Relaxed structures: Fm-3m PbS(100) on Fm-3m SrS(100)

5 cells of PbS(100) on 5 of SrS(100), with [03-1] along [01-3]; the film is strained by +1.4% and +1.4% in the plane and −0.2% along its normal. The learned potential PET-MAD placed the film on the substrate, for up to three pairs of terminations. DFT then relaxed up to 6 Å on each side of the interface, with the rest of the substrate held and the rest of the film rigid, and the same atoms of each slab alone.

The interface (40 Pb, 70 S and 30 Sr atoms), relaxed in r2SCAN+rVV10:
140
Lattice="4.2603 8.5205 0 -8.5205 4.2603 0 0 0 53.76" pbc="T T F"
S -8.517 4.264 7.422
S -4.257 4.264 7.422
S 0.004 4.264 7.422
S -4.257 8.524 7.422
S 0.004 8.524 7.422
Sr -2.126 2.133 7.468
Sr -6.387 6.393 7.468
Sr -2.126 6.393 7.468
Sr 2.134 6.393 7.468
Sr -2.126 10.653 7.468
S -2.127 2.134 10.425
Sr -8.516 4.264 10.41
Sr -4.255 4.264 10.41
Sr 0.005 4.264 10.41
S -6.387 6.395 10.425
S -2.127 6.395 10.425
S 2.133 6.395 10.425
Sr -4.255 8.524 10.41
Sr 0.005 8.524 10.41
S -2.127 10.655 10.425
S 0 0 13.432
Sr -2.13 2.13 13.432
S -4.26 4.26 13.432
S 0 4.26 13.432
Sr -6.39 6.39 13.432
Sr -2.13 6.39 13.432
Sr 2.13 6.39 13.432
S -4.26 8.521 13.432
S 0 8.521 13.432
Sr -2.13 10.651 13.432
Sr 0 0 16.445
S -2.13 2.13 16.445
Sr -4.26 4.26 16.445
Sr 0 4.26 16.445
S -6.39 6.39 16.445
S -2.13 6.39 16.445
S 2.13 6.39 16.445
Sr -4.26 8.521 16.445
Sr 0 8.521 16.445
S -2.13 10.651 16.445
Sr -6.389 6.389 19.435
S 0 8.52 19.432
Sr -2.146 2.124 19.453
S 0.01 4.243 19.466
S -8.505 4.271 19.468
S -4.271 4.276 19.469
Sr -2.115 6.396 19.452
Sr 2.125 6.405 19.452
S -4.277 8.51 19.467
Sr -2.125 10.634 19.453
S -2.179 2.136 22.423
Sr -0.019 4.231 22.425
Sr -4.24 4.287 22.432
S -2.082 6.385 22.419
S 2.135 6.437 22.419
Sr -4.289 8.54 22.43
S -2.136 10.6 22.422
Sr -4.234 12.761 22.427
S -6.389 6.388 22.536
Sr 0.001 8.518 22.465
Pb -6.37 6.38 25.531
Pb -3.542 2.844 25.638
Pb -0.664 5.652 25.637
Pb 2.88 7.82 25.643
S 0.019 8.496 25.629
Pb -2.834 9.203 25.632
S -0.755 2.642 25.663
S -6.906 3.466 25.666
S -3.456 5.819 25.662
S -5.823 9.284 25.658
S -3.783 2.936 28.424
S -0.428 5.54 28.414
S 2.981 8.047 28.422
S -2.935 8.952 28.417
Pb -0.77 2.542 28.461
Pb -6.794 3.448 28.461
Pb -3.441 5.942 28.459
Pb 0.021 8.504 28.539
Pb -5.934 9.297 28.458
S -6.365 6.37 28.553
S -0.828 2.536 31.524
Pb -3.811 2.962 31.524
Pb -0.402 5.518 31.524
S -3.384 5.944 31.524
Pb -6.367 6.37 31.524
Pb 3.006 8.074 31.524
S 0.024 8.5 31.524
Pb -2.958 8.926 31.524
S -5.941 9.352 31.524
S -2.532 11.908 31.524
Pb -0.828 2.536 34.49
S -3.811 2.962 34.49
S -0.402 5.518 34.49
Pb -3.384 5.944 34.49
S -6.367 6.37 34.49
S 3.006 8.074 34.49
Pb 0.024 8.5 34.49
S -2.958 8.926 34.49
Pb -5.941 9.352 34.49
Pb -2.532 11.908 34.49
S -0.828 2.536 37.456
Pb -3.811 2.962 37.456
Pb -0.402 5.518 37.456
S -3.384 5.944 37.456
Pb -6.367 6.37 37.456
Pb 3.006 8.074 37.456
S 0.024 8.5 37.456
Pb -2.958 8.926 37.456
S -5.941 9.352 37.456
S -2.532 11.908 37.456
Pb -0.828 2.536 40.422
S -3.811 2.962 40.422
S -0.402 5.518 40.422
Pb -3.384 5.944 40.422
S -6.367 6.37 40.422
S 3.006 8.074 40.422
Pb 0.024 8.5 40.422
S -2.958 8.926 40.422
Pb -5.941 9.352 40.422
Pb -2.532 11.908 40.422
Pb -3.804 2.959 43.537
Pb -0.396 5.515 43.537
Pb -6.36 6.367 43.537
Pb 3.012 8.072 43.537
Pb -2.952 8.924 43.537
S -0.818 2.53 43.572
S -3.375 5.938 43.572
S 0.034 8.495 43.572
S -5.931 9.347 43.572
S -2.522 11.903 43.572
Pb -0.838 2.527 46.322
S -3.793 2.953 46.295
S -0.385 5.51 46.295
Pb -3.394 5.935 46.322
S -6.35 6.362 46.295
S 3.023 8.066 46.295
Pb 0.014 8.491 46.322
S -2.942 8.918 46.295
Pb -5.95 9.344 46.322
Pb -2.542 11.9 46.322

The strained slab of Fm-3m PbS(100) alone (40 Pb and 40 S atoms), relaxed in r2SCAN+rVV10:
80
Lattice="4.2603 8.5205 0 -8.5205 4.2603 0 0 0 34.56" pbc="T T F"
Pb -3.883 2.989 6.927
Pb -0.477 5.547 6.93
Pb -6.442 6.397 6.928
Pb 2.934 8.102 6.93
Pb -3.032 8.955 6.933
S -0.745 2.512 6.966
S -6.708 3.363 6.966
S -3.304 5.923 6.963
S 0.107 8.475 6.964
S -5.858 9.329 6.961
Pb -0.822 2.538 9.728
S -3.788 2.957 9.689
Pb -6.785 3.393 9.726
S -0.378 5.514 9.69
Pb -3.377 5.946 9.725
S -6.343 6.367 9.69
S 3.03 8.064 9.691
Pb 0.033 8.504 9.725
S -2.934 8.924 9.69
Pb -5.933 9.355 9.722
S -0.832 2.545 12.835
Pb -3.814 2.971 12.835
Pb -0.406 5.527 12.835
S -3.388 5.953 12.835
Pb -6.37 6.379 12.835
Pb 3.002 8.083 12.835
S 0.02 8.509 12.835
Pb -2.962 8.935 12.835
S -5.944 9.361 12.835
S -2.536 11.917 12.835
Pb -0.832 2.545 15.801
S -3.814 2.971 15.801
S -0.406 5.527 15.801
Pb -3.388 5.953 15.801
S -6.37 6.379 15.801
S 3.002 8.083 15.801
Pb 0.02 8.509 15.801
S -2.962 8.935 15.801
Pb -5.944 9.361 15.801
Pb -2.536 11.917 15.801
S -0.832 2.545 18.767
Pb -3.814 2.971 18.767
Pb -0.406 5.527 18.767
S -3.388 5.953 18.767
Pb -6.37 6.379 18.767
Pb 3.002 8.083 18.767
S 0.02 8.509 18.767
Pb -2.962 8.935 18.767
S -5.944 9.361 18.767
S -2.536 11.917 18.767
Pb -0.832 2.545 21.733
S -3.814 2.971 21.733
S -0.406 5.527 21.733
Pb -3.388 5.953 21.733
S -6.37 6.379 21.733
S 3.002 8.083 21.733
Pb 0.02 8.509 21.733
S -2.962 8.935 21.733
Pb -5.944 9.361 21.733
Pb -2.536 11.917 21.733
Pb -3.808 2.968 24.848
Pb -0.399 5.524 24.848
Pb -6.364 6.376 24.848
Pb 3.009 8.081 24.848
Pb -2.956 8.932 24.848
S -0.822 2.539 24.883
S -3.378 5.947 24.883
S 0.03 8.503 24.883
S -5.934 9.355 24.883
S -2.526 11.912 24.883
Pb -0.841 2.536 27.633
S -3.797 2.962 27.606
S -0.389 5.518 27.606
Pb -3.397 5.944 27.633
S -6.353 6.37 27.606
S 3.019 8.075 27.606
Pb 0.011 8.5 27.633
S -2.945 8.927 27.606
Pb -5.954 9.352 27.633
Pb -2.545 11.909 27.633
